Relaxed crystal structures

Ni3Se8 (R-3), relaxed in OFR2:
{"group": "R-3", "cell": {"a": 8.395, "c": 9.986}, "sites": [["Ni", "9d", 0.5, 0, 0.5], ["Se", "6c", 0, 0, 0.1221], ["Se", "18f", 0.0111, 0.259, 0.3722]]}

Ru3Te8 (R-3), relaxed in r2SCAN:
{"group": "R-3", "cell": {"a": 9.334, "c": 10.924}, "sites": [["Ru", "9d", 0.5, 0, 0.5], ["Te", "6c", 0, 0, 0.1292], ["Te", "18f", -0.0028, 0.258, 0.6235]]}
